Relaxed surfaces of NiSiO3 (P21/c)

Miller indices refer to the conventional cell with roughly a = 9.5 Å, b = 8.7 Å, c = 5.2 Å, beta = 108.2°. A slab's termination, or an adsorbate's site, needn't be the most stable one. Unless it was free, the lattice is the bulk crystal's, which may come from another functional.

A (130) slab (32 Ni, 96 O and 32 Si atoms), relaxed in r2SCAN:
160
Lattice="5.1491 0 0 -1.3182 28.6082 0 0 0 30.0479" pbc="T T F"
O 1.974 7.678 7.03
Ni 3.39 6.633 7.749
O 1.999 10.413 7.725
O -0.245 5.491 7.94
Si 1.999 8.869 8.087
O 3.465 8.423 8.833
Ni 2.694 11.614 8.97
Si 0.549 5.239 9.278
O 0.887 8.609 9.343
O 2.179 5.78 9.353
O 4.408 10.837 9.386
Si 4.569 9.264 9.703
O 0.684 3.722 9.849
O 2.704 27.552 9.787
O 3.493 13.25 9.918
Ni 2.282 2.747 10.252
O 3.869 1.662 10.429
O 4.77 6.103 10.424
Ni 0.01 12.272 10.439
Ni -1.029 26.518 10.531
O 1.67 11.175 10.555
O 2.989 15.912 10.555
Si 3.163 5.771 10.716
O 0.507 25.439 10.709
Si 4.004 0.117 10.854
Si 2.903 14.371 10.924
O 3.173 4.213 11.263
O 4.407 8.93 11.268
O 1.284 13.977 11.295
Ni 0.816 7.739 11.451
Ni 4.876 3.125 11.584
O -0.976 28.402 11.576
Ni 3.711 17.188 11.71
O 2.538 6.798 11.755
O 1.454 2.125 11.985
Si 1.615 10.802 12.101
O 0.242 16.315 12.141
Si 1.287 25.184 12.059
O 2.918 25.729 12.128
O 1.596 28.464 12.103
O 3.882 14.163 12.319
Si 0.311 14.727 12.435
Si 1.474 0.572 12.469
O 0.153 11.499 12.459
O -0.543 18.871 12.453
O 1.692 9.251 12.553
O 1.406 23.672 12.621
O 0.646 4.539 12.739
Ni 3.424 8.24 12.858
O 2.729 11.65 12.947
Ni 2.381 3.643 13.043
Ni 3 22.687 13.017
O -0.574 21.589 13.11
Ni 0.918 17.726 13.248
O 0.357 26.057 13.192
O 3.969 2.45 13.325
O 0.017 7.168 13.262
O 2.74 16.972 13.43
Si 3.901 25.712 13.504
Si 4.179 11.273 13.638
Si -0.471 20.048 13.551
Si 0.03 5.62 13.725
O 0.94 14.394 13.867
O 1.334 0.313 14.036
O 3.894 24.157 14.029
O 3.594 5.235 14.115
O 4.226 9.725 14.107
Ni 2.68 13.506 14.185
O 1.033 19.726 14.207
Ni 1.577 27.689 14.223
Ni 0.809 8.715 14.425
Ni 0.442 23.056 14.353
O 3.299 26.782 14.511
O 2.567 7.611 14.748
O 2.15 22.045 14.716
O 4.267 12.389 14.768
Si 3.374 16.59 14.85
O 3.595 19.775 14.774
Si 3.834 2.172 14.884
O -0.179 17.127 14.95
O 1.017 5.521 15.097
Si 2.613 6.058 15.198
Si 2.153 20.475 15.164
O 3.836 0.602 15.332
O 2.392 2.872 15.274
O 1.72 10.259 15.28
O 3.419 15.037 15.3
O 1.369 24.473 15.538
Ni 0.028 13.933 15.623
Ni -0.922 28.2 15.695
O 4.953 2.921 15.841
Ni 3.092 23.566 15.825
Ni 3.306 9.141 15.862
O 1.761 12.923 15.94
O 2.393 17.413 15.932
O -0.496 22.334 16.012
O 0.775 27.098 16.019
O -0.102 8.253 16.18
Si 0.807 17.028 16.322
Si 1.808 11.375 16.41
Si 1.309 2.6 16.497
Si 0.768 25.543 16.544
O 3.247 5.675 16.618
O 2.018 20.197 16.723
Ni -0.08 4.921 16.799
O 0.821 15.48 16.785
O 1.412 1.058 16.937
O -0.837 25.198 16.856
Ni 3.606 19.005 17.005
Ni 1.668 28.569 17.031
O 3.257 10.998 17.101
Ni 2.563 14.408 17.189
O 0.192 18.108 17.309
O 3.262 27.584 17.427
O 4.294 13.397 17.494
O 1.38 3.777 17.594
Si 0.527 7.921 17.612
O 0.685 11.149 17.588
Si -0.637 22.075 17.579
O 2.104 8.485 17.728
O 0.596 6.333 17.906
Si 4.372 11.845 17.946
O 3.072 22.791 17.945
O 1.751 25.526 17.921
Si 3.382 26.072 17.989
O -0.616 20.522 18.063
Ni 2.276 5.459 18.338
O 3.449 15.85 18.292
Ni 1.11 19.522 18.464
O 0.495 22.854 18.472
Ni 0.022 14.909 18.596
O 4.703 8.67 18.753
O 1.579 13.718 18.779
O 2.814 18.434 18.785
Si 3.084 8.277 19.123
Si 1.983 22.531 19.194
Si 2.824 16.877 19.332
O -0.987 25.817 19.34
O 2.998 6.736 19.492
O 4.317 11.473 19.492
Ni 0.549 24.737 19.518
Ni 0.828 10.376 19.608
O 1.217 16.545 19.624
O 2.118 20.986 19.619
Ni 3.704 19.9 19.796
O 2.494 9.398 20.129
O 0.153 18.926 20.199
Si 1.418 13.384 20.344
O 1.965 23.703 20.261
O 1.579 11.811 20.661
O -0.05 14.039 20.705
O 3.807 16.867 20.695
Si 0.288 17.408 20.77
Ni 3.293 11.034 21.077
O 2.522 14.224 21.215
Si 3.988 13.779 21.96
O 1.082 17.156 22.108
O 3.988 12.234 22.323
Ni 2.596 16.014 22.299
O 4.012 14.969 23.018

A (20-1) slab (24 Ni, 72 O and 24 Si atoms), relaxed in r2SCAN:
120
Lattice="8.7595 0 0 0 11.6521 0 0 0 27.6808" pbc="T T F"
O 5.596 6.874 6.844
O 4.211 1.187 7.294
Ni 3.953 2.958 7.666
Ni 5.628 8.528 7.801
O 6.667 0.915 8.109
Si 5.184 6.054 8.143
O 4.232 4.734 8.199
Si 5.147 0.353 8.261
O 1.811 7.151 8.313
O 5.07 10.377 8.351
O 4.453 7.358 8.999
O 7.251 8.282 8.989
O 6.511 5.72 9.078
O 8.698 2.564 9.214
O 2.967 2.628 9.292
Si 7.411 1.663 9.368
Si 2.828 7.366 9.432
Ni 7.378 9.998 9.817
O 4.579 0.61 9.938
O 6.254 2.72 9.903
Si 7.34 6.897 9.868
Ni 3.114 4.422 9.981
O 2.098 0.07 10.109
Ni 8.597 4.262 10.076
Ni 3.869 10.369 10.061
Si 3.049 1.342 10.243
O 2.671 8.821 10.346
O 7.537 0.331 10.366
O 8.699 6.198 10.369
O 2.939 6.247 10.657
O 0.162 9.699 10.972
O 5.733 9.825 11.005
O 6.423 7.215 11.228
O 1.461 4.061 11.253
O 4.606 4.249 11.318
Si 5.907 3.322 11.354
Ni 0.422 0.001 11.48
Si 1.546 9.136 11.54
Ni 5.988 0.079 11.699
O 2.943 1.935 11.821
O 7.173 4.298 11.819
Ni 1.37 6.011 11.893
Ni 4.49 6.108 11.966
Si 5.835 8.523 12.01
O 0.327 1.827 12.291
Si 1.583 2.802 12.291
O 5.917 2.02 12.356
O 2.113 10.429 12.404
O 4.412 8.024 12.52
O 1.452 7.901 12.576
O 4.507 11.387 13.029
O 7.578 11.392 12.964
O 6.894 8.843 13.223
Si 7.444 4.9 13.345
O 3.058 5.712 13.31
O 8.751 5.807 13.332
Ni 4.399 1.659 13.604
Ni 7.531 1.664 13.634
Si 3.135 10.809 13.625
O 1.82 3.427 13.804
O 6.2 5.886 13.828
Ni 3.151 7.649 13.997
Ni 0.02 7.654 14.027
Si 7.516 10.156 14.006
O 4.371 3.506 14.299
O 7.438 3.6 14.321
Si 3.065 4.413 14.287
O 2.515 0.47 14.409
O 0.127 9.578 14.602
O 3.198 9.573 14.668
O 0.032 1.288 15.111
O 5.832 1.412 15.056
O 6.494 10.536 15.228
Si 5.963 6.511 15.341
O 1.537 7.293 15.275
O 4.706 7.486 15.341
Si 1.455 0.79 15.622
Ni 0.111 3.206 15.664
Ni 5.75 3.302 15.738
O 2.794 5.015 15.813
O 7.323 7.378 15.811
Ni 1.608 9.233 15.932
Si 5.926 0.177 16.092
Ni 4.802 9.311 16.152
O 0.226 5.064 16.313
Si 1.528 5.991 16.277
O 2.042 2.098 16.404
O 5.84 5.251 16.379
O 1.353 11.139 16.627
O 4.542 11.265 16.66
O 7.32 3.066 16.973
O 7.05 0.493 17.287
O 4.32 3.113 17.262
O 3.158 8.981 17.265
Si 7.428 7.971 17.389
O 6.477 9.242 17.523
Ni 4.218 5.049 17.557
Ni 8.247 10.596 17.571
Ni 7.494 4.89 17.651
O 1.874 6.593 17.728
O 0.199 8.703 17.694
Si 2.961 2.415 17.763
Ni 2.998 10.967 17.814
Si 7.209 1.948 18.199
O 7.347 6.684 18.34
Si 3.031 7.65 18.263
O 4.318 6.748 18.418
O 2.872 1.03 18.643
O 0.073 1.955 18.632
O 2.133 3.592 18.554
O 6.192 2.168 19.317
O 0.69 10.588 19.281
O 8.614 4.579 19.433
Si 0.767 8.96 19.37
Si 0.805 3.258 19.489
O 2.288 8.398 19.522
Ni 1.248 0.785 19.83
Ni 8.335 6.355 19.966
O 8.592 8.126 20.338
O 1.217 2.439 20.787

A (100) slab (16 Ni, 48 O and 16 Si atoms), relaxed in r2SCAN with the first 44 atoms held:
80
Lattice="5.1491 0 0 0 8.7595 0 0 0 32.1663" pbc="T T F"
Ni 2.267 4.468 11.446
Ni 4.841 8.671 11.446
Ni 2.214 1.372 11.476
Ni 4.789 3.007 11.476
O 3.939 1.385 12.539
O 1.364 2.995 12.539
O 1.283 0.037 12.663
O 3.858 4.343 12.663
O 2.298 6.311 12.828
O 4.873 6.828 12.828
Si 3.754 5.763 13.382
Si 1.18 7.376 13.382
Si 3.969 1.383 14.163
Si 1.395 2.997 14.163
O 0.276 1.932 14.717
O 2.851 2.448 14.717
O 1.291 4.416 14.882
O 3.866 8.723 14.882
O 3.785 5.764 15.005
O 1.21 7.375 15.005
Ni 0.308 0.088 16.098
Ni 2.882 4.292 16.098
Ni 0.36 5.752 16.068
Ni 2.935 7.387 16.068
O 2.03 0.126 17.093
O 4.604 4.254 17.093
O 2.097 5.798 17.191
O 4.672 7.342 17.191
O 4.199 1.691 17.331
O 1.624 2.689 17.331
Si 2.617 1.428 17.8
Si 0.043 2.952 17.8
Si 2.113 5.808 18.822
Si 4.688 7.332 18.822
O 0.532 6.07 19.292
O 3.106 7.069 19.292
O 2.633 1.418 19.431
O 0.059 2.962 19.431
O 2.7 4.506 19.529
O 0.126 8.634 19.529
Ni 4.423 4.468 20.524
Ni 1.848 8.671 20.524
Ni 4.37 1.372 20.554
Ni 1.795 3.007 20.554
Ni 3.377 5.677 7.473
Ni 0.803 7.462 7.473
O 5.051 0.141 7.951
O 2.476 4.238 7.951
O 5.13 5.886 8.138
O 2.556 7.253 8.138
O 1.931 1.764 8.233
O 4.506 2.615 8.233
Si 0.404 1.467 8.701
Si 2.979 2.912 8.701
Si 0.005 5.803 9.782
Si 2.579 7.336 9.782
O 3.577 6.081 10.247
O 1.002 7.058 10.247
O 0.452 1.404 10.35
O 3.026 2.975 10.35
O 0.564 4.485 10.445
O 3.139 8.655 10.445
O 0.932 1.396 21.611
O 3.506 2.984 21.611
O 3.436 0.053 21.742
O 0.862 4.327 21.742
O 4.551 6.348 21.895
O 1.976 6.791 21.895
Si 0.85 5.745 22.439
Si 3.425 7.394 22.439
Si 0.889 1.439 23.251
Si 3.464 2.94 23.251
O 2.34 1.907 23.793
O 4.915 2.473 23.793
O 0.526 0.003 23.875
O 3.101 4.377 23.875
O 0.786 5.871 24.084
O 3.36 7.269 24.084
Ni 4.155 5.601 24.607
Ni 1.58 7.539 24.607

A (32-1) slab (40 Ni, 120 O and 40 Si atoms), relaxed in r2SCAN:
200
Lattice="12.7979 0 0 -4.2607 12.8308 0 0 0 28.8478" pbc="T T F"
O 3.145 12.722 6.818
O 4.981 11.052 7.745
Si 3.416 11.325 7.731
O 2.422 10.098 7.831
O -3.057 11.775 7.986
Si 7.369 0.834 8.165
O 6.29 1.934 8.518
O 8.984 1.132 8.603
O 1.988 1.643 8.553
O 1.696 6.448 8.612
Ni 1.949 8.287 8.627
Ni 6.037 12.226 8.599
O 0.54 4.146 8.664
O 0.228 9.26 8.703
Si -2.185 12.788 8.825
Ni 0.916 11.039 8.927
O -0.519 12.548 8.947
O 2.808 12.295 9.08
Ni 4.683 1.327 9.34
Si 1.511 2.999 9.364
Si 0.507 5.739 9.374
O -0.738 6.905 9.448
O 9.014 3.564 9.543
O -2.312 9.071 9.486
O 8.303 6.113 9.576
Si -0.814 8.538 9.692
Ni 9.202 7.705 9.845
Ni 9.217 10.621 9.847
Si 9.312 2.045 9.979
O 2.881 3.673 9.968
O 7.882 9.078 10.035
O 5.219 8.746 10.152
O 6.968 11.974 10.219
O -2.903 12.506 10.305
O 10.857 1.957 10.389
Si 8.712 4.877 10.448
Ni 12.434 0.716 10.529
O 0.617 2.42 10.606
O 2.35 8.124 10.557
Ni 3.634 9.599 10.761
O 1.753 10.754 10.808
Ni -0.918 3.67 10.876
O 0.41 5.174 10.898
Si 6.587 8.705 10.949
O 4.496 11.352 10.963
O 5.447 0.916 11.143
O 8.22 1.507 11.084
Ni 2.878 12.452 11.101
O 10.139 5.183 11.3
O -0.328 9.044 11.252
Ni 6.54 2.66 11.428
Si 3.421 4.278 11.394
O 3.645 5.927 11.407
O 7.579 4.41 11.545
Si 5.999 11.481 11.462
O 4.971 3.838 11.551
Ni 5.944 5.602 11.748
Si 2.784 7.259 11.831
O 6.805 7.367 11.868
Si 0.617 10.268 11.867
O -3.352 10.465 11.927
O 2.883 1.115 11.987
O 9.899 7.801 11.973
O 6.526 10.056 12.08
O -0.266 11.663 12.128
Si 4.303 0.461 12.243
Ni -2.453 12.217 12.184
O 0.102 0.491 12.486
Ni 1.271 2.22 12.514
Si 10.27 6.278 12.546
O 2.369 3.91 12.586
O 3.785 8.367 12.566
O 6.093 12.682 12.632
O -0.516 3.39 12.81
Ni 0.603 5.14 12.853
O 1.642 6.862 12.922
Si 9.655 9.197 12.859
Ni 8.653 1.219 13.062
O -1.04 6.333 13.107
O 3.137 12.478 13.085
Ni -0.014 8.019 13.239
O 1.141 9.665 13.25
O 9.653 2.917 13.283
O 7.008 2.395 13.387
Si 11.723 0.137 13.547
Ni 8.053 4.144 13.579
O 9.097 5.907 13.622
O 4.866 0.81 13.747
O 6.329 5.352 13.716
O -1.757 9.535 13.749
Ni 7.346 7.117 13.824
Si 11.124 3.028 13.89
O 8.487 8.837 13.948
Si 4.297 8.751 14.07
O 4.526 10.4 14.12
Ni 6.793 9.924 14.209
O 1.738 2.025 14.437
Si 5.844 1.957 14.436
O 5.756 8.203 14.382
Si 3.623 11.737 14.411
O 7.729 11.668 14.41
O -2.019 12.196 14.365
O 11.487 1.497 14.481
O 3.711 5.49 14.464
Ni 2.674 3.769 14.637
O 4.941 3.294 14.726
Si 5.17 4.942 14.776
O 0.98 4.856 14.898
Ni 2.121 6.577 15.022
Si -1.657 10.665 14.956
O 8.862 0.053 15.099
O 11.224 4.158 15.097
O 3.138 8.342 15.13
O 0.37 7.787 15.224
Si 2.005 0.726 15.299
Ni 1.414 9.549 15.268
O 2.459 11.298 15.459
O 8.326 4.029 15.597
Ni 9.481 5.674 15.607
O -0.185 10.776 15.563
O -2.291 7.36 15.739
O 6.33 1.215 15.762
Ni 0.814 12.475 15.784
O 7.826 6.832 15.924
Si -0.188 4.496 15.987
Ni 8.865 8.553 15.993
O -2.814 10.303 16.036
O 3.374 1.011 16.214
O 5.682 5.326 16.28
Si -0.803 7.415 16.3
O 7.099 9.783 16.26
Ni 8.196 11.473 16.332
O 0.828 0.372 16.36
Si 9.424 0.401 16.603
Ni 11.921 1.477 16.662
O 9.733 2.03 16.718
O 2.941 3.637 16.766
O 0.022 3.228 16.919
O -0.431 5.892 16.873
O 6.584 12.579 16.86
Si 8.851 3.425 16.979
O 2.662 6.326 16.978
Si 6.684 6.434 17.015
Ni 3.523 8.091 17.098
O 1.888 9.283 17.302
O 4.496 9.855 17.295
Si 3.468 2.212 17.384
O 5.822 7.767 17.439
Ni 2.927 11.033 17.418
O -0.672 8.511 17.546
Si 6.046 9.415 17.452
O 9.795 4.65 17.595
Ni 6.589 1.241 17.745
O 4.02 12.777 17.703
O 1.247 12.187 17.762
O 4.971 2.341 17.884
Si 2.88 4.988 17.897
O 9.057 8.52 17.948
O 7.715 2.939 18.038
Ni -2.413 10.023 17.97
Ni 5.833 4.094 18.085
O 8.85 11.274 18.24
Ni 1.294 0.147 18.317
O 7.118 5.57 18.289
Si 0.755 8.816 18.398
O 12.37 1.188 18.541
O -1.39 11.736 18.457
O 2.499 1.719 18.627
O 4.248 4.948 18.694
O 1.585 4.615 18.811
O 6.586 10.02 18.878
Si 0.155 11.648 18.868
Ni 0.251 3.072 18.999
Ni 0.265 5.988 19.001
Si 10.281 5.155 19.155
O 1.165 7.58 19.27
O 0.453 10.129 19.303
O -1.019 4.622 19.36
O 10.205 6.788 19.398
Si 8.96 7.954 19.472
Si 7.956 10.694 19.482
Ni 4.785 12.366 19.506
O 6.66 1.398 19.766
O 9.987 1.146 19.899
Ni 8.55 2.654 19.92
Si 11.652 0.905 20.021
O 9.239 4.433 20.144
Ni 3.429 1.467 20.247
Ni 7.519 5.407 20.219
O 7.771 7.245 20.234
O 8.928 9.548 20.183
O 0.483 12.561 20.243
O 3.178 11.76 20.329
O 7.478 12.05 20.293
Si 6.359 0.028 20.682
O -0.273 1.918 20.861
O 7.045 3.596 21.015
Si 6.05 2.368 21.115
O 4.485 2.641 21.1
O 6.321 0.972 22.028

A (120) slab (24 Ni, 72 O and 24 Si atoms), relaxed in r2SCAN:
120
Lattice="5.1491 0 0 0.8376 20.1587 0 0 0 28.8604" pbc="T T F"
O 1.942 7.288 7.008
O 1.979 10.092 7.333
Ni 3.35 6.344 7.863
Si 1.974 8.61 7.898
O 4.86 5.232 8.2
Ni 2.686 11.452 8.396
O 3.44 8.263 8.694
O 4.393 10.729 8.917
O 3.495 13.199 9.115
O 0.863 8.515 9.177
Si 4.545 9.213 9.444
O 3.006 15.928 9.391
Si 0.498 5.161 9.564
O 2.129 5.702 9.571
Ni 5.153 12.294 9.763
O 1.664 11.227 10.026
Si 2.912 14.45 9.961
O 0.619 3.727 10.329
O 1.295 14.109 10.38
Ni 3.735 17.351 10.358
O 4.719 6.164 10.585
Ni 2.213 2.819 10.859
Si 3.114 5.874 10.922
O 5.409 16.539 10.907
O 4.643 19.116 10.881
O 4.381 9.092 11.039
O 3.787 1.738 11.147
Ni 0.791 7.943 11.381
O 3.895 14.429 11.371
Si 5.472 15.004 11.408
Si 1.609 11.068 11.608
O 3.115 4.399 11.669
Si 3.889 0.277 11.801
O 2.502 7.039 11.813
Ni 0.948 18.085 11.812
O 5.296 11.803 11.866
Ni 4.814 3.368 12.131
O 2.768 17.368 12.092
O 1.676 9.589 12.264
O 2.725 12.021 12.331
O 0.244 0.045 12.499
O 1.376 2.411 12.651
Ni 3.402 8.622 12.706
O 0.953 14.869 12.872
O 2.813 0.179 13.06
O 0.596 4.922 13.084
Si 4.174 11.741 13.067
O 5.141 7.612 13.246
Si 1.366 0.929 13.331
Ni 2.694 14.038 13.305
Ni 2.32 4.059 13.512
Si 3.403 17.186 13.551
O 4.999 17.732 13.582
O 4.214 10.268 13.737
O 3.911 2.919 13.942
Si 5.146 6.139 13.911
O 4.274 13.001 14.033
Ni 0.795 9.312 14.19
O 3.441 15.705 14.203
O 3.561 5.813 14.35
O 2.426 18.151 14.51
O 2.546 8.259 14.657
Ni 5.192 14.652 14.67
O 1.713 10.963 14.827
O 1.238 0.886 14.918
Si 0.841 17.825 14.949
O 1.773 13.696 15.123
O 0.988 6.232 15.279
Si 2.584 6.778 15.309
Ni 3.667 19.904 15.348
Si 3.783 2.876 15.53
Ni 3.293 9.926 15.555
O 0.846 16.352 15.614
O 2.336 3.625 15.8
Si 1.813 12.223 15.793
O 5.39 19.041 15.776
O 5.034 9.095 15.988
O 3.773 1.394 16.209
Ni 2.585 15.342 16.154
O 4.905 3.76 16.361
O 3.262 11.943 16.529
O 4.311 14.375 16.596
Ni 0.335 0.437 16.73
O 3.218 6.596 16.768
Ni 5.039 5.879 17.049
O 0.691 12.16 16.993
O 3.485 16.925 17.047
Si 1.26 3.528 17.059
O 2.872 19.565 17.192
Si 4.378 12.897 17.252
Si 0.515 8.96 17.452
O 2.093 9.535 17.489
Ni 5.196 16.021 17.48
O 1.362 2.068 17.714
O 1.606 14.871 17.821
Si 2.873 18.09 17.938
Ni 2.936 0.986 18.001
O 1.344 4.848 17.979
O 0.578 7.425 17.953
O 1.267 17.8 18.275
O 4.53 0.078 18.532
Ni 2.252 6.613 18.502
O 4.692 9.855 18.48
O 4.323 12.738 18.834
Si 3.075 9.514 18.899
Ni 0.834 11.67 19.097
O 3.858 18.262 19.29
Si 5.489 18.803 19.297
Si 1.442 14.751 19.416
O 2.981 8.036 19.469
O 2.492 10.765 19.745
O 5.124 15.449 19.683
O 1.594 13.235 19.943
O 2.547 15.7 20.166
Ni 3.301 12.512 20.464
O 1.126 18.732 20.66
Si 4.013 15.354 20.963
Ni 2.637 17.619 20.998
O 4.009 13.871 21.528
O 4.045 16.675 21.852

A (210) slab (24 Ni, 72 O and 24 Si atoms), relaxed in r2SCAN:
120
Lattice="5.1491 0 0 -2.1558 19.7314 0 0 0 28.1167" pbc="T T F"
O 1.857 5.682 7.482
Ni 2.548 7.4 7.686
O -0.184 15.385 7.87
O 2.797 13.561 7.979
O 2.428 16.321 8.118
O 4.32 7.141 8.204
Si 3.444 14.968 8.324
O 0.253 17.904 8.481
Si 0.822 16.429 8.658
Si 1.854 5.052 8.921
O 1.858 8.609 8.857
Ni -1.59 18.038 8.874
O 1.719 3.433 9.051
Si 4.436 6.492 9.633
O 0.085 0.032 9.704
Ni 0.821 1.863 9.661
O 3.329 5.21 9.742
Ni 2.791 12.963 9.851
O 0.765 5.772 9.951
O 0.271 10.35 9.988
O -1.578 14.859 9.956
Si 1.661 9.518 10.102
O 2.79 10.758 10.164
O 0.912 16.027 10.271
Ni 3.162 3.275 10.434
O 2.466 1.45 10.614
Ni 0.046 14.245 10.847
O 4.327 7.429 10.947
Si -0.901 10.898 10.915
O -1.654 17.552 10.915
O -0.179 2.724 11.127
O -0.829 12.51 11.052
Si 2.92 19.069 11.166
Ni 2.616 15.691 11.412
O 1.798 13.718 11.545
O 1.694 8.756 11.583
O 1.346 19.008 11.679
Ni 0.809 6.93 11.9
Ni 0.118 17.035 11.875
Si 2.503 0.607 11.976
O 2.006 4.006 12.069
O 0.938 0.064 12.243
O -0.904 10.111 12.347
Si 0.416 3.567 12.367
O -0.785 15.297 12.42
O 4.564 4.869 12.497
Ni 3.397 8.185 12.532
O 2.449 6.431 12.921
O 1.759 11.4 12.939
Si 1.851 12.978 12.989
O 1.662 16.419 12.96
Si 3.003 4.946 13.062
O 3.076 1.363 13.245
Ni 0.833 9.641 13.274
O -0.006 7.729 13.606
O 3.304 13.26 13.718
O 0.444 2.814 13.807
Si -0.715 14.432 13.802
Ni 3.375 10.913 13.966
O 0.74 13.693 13.971
O 0.1 17.989 14.149
Ni 4.77 1.037 14.158
O 2.552 9.136 14.318
Si 1.556 17.249 14.318
O 2.686 18.421 14.402
O 3.002 4.22 14.519
Ni 2.163 2.308 14.85
O -0.08 10.587 14.879
Si -0.007 7.003 15.063
Si -1.011 18.703 15.131
O 1.237 0.55 15.184
O 0.547 5.519 15.204
O -0.823 15.262 15.159
Ni -0.401 3.765 15.593
O 3.582 7.081 15.628
O 1.625 16.384 15.7
O 3.899 1.838 15.777
Si 2.581 8.383 15.757
O 2.06 11.885 15.879
O 0.991 7.944 16.056
Si 0.495 11.343 16.147
Ni 2.187 5.019 16.225
Ni 0.722 14.645 16.245
O -0.505 12.675 16.442
O 1.302 3.193 16.542
O -0.959 17.962 16.576
Ni 3.372 15.99 16.709
O 3.176 9.227 16.997
Si 3.071 12.613 16.956
O 1.669 19.17 17.069
Si 3.897 1.051 17.208
O 3.818 4.522 17.177
O 2.493 14.129 17.206
Ni 0.793 17.435 17.274
O 0.531 10.502 17.509
Ni -0.165 8.677 17.69
O -0.073 15.653 17.848
O 0.205 1.19 17.96
Si 1.335 2.429 18.022
O 2.724 1.598 18.136
O 2.232 6.179 18.172
O 2.417 16.821 18.165
Ni -1.951 18.716 18.27
O -0.332 6.741 18.381
O 2.915 11.919 18.418
Si 3.71 5.459 18.491
Ni 2.176 10.089 18.462
O 1.279 8.518 19.073
Si 1.143 6.899 19.203
Ni 2.426 13.641 19.247
O 1.137 3.339 19.269
Si 0.016 15.25 19.462
O 0.583 13.774 19.637
Si 2.544 16.711 19.796
O 3.826 4.81 19.92
O -1.59 15.358 20.003
O -1.959 18.118 20.142
O 1.022 16.293 20.25
Ni 0.449 4.55 20.437
O 1.14 6.268 20.642
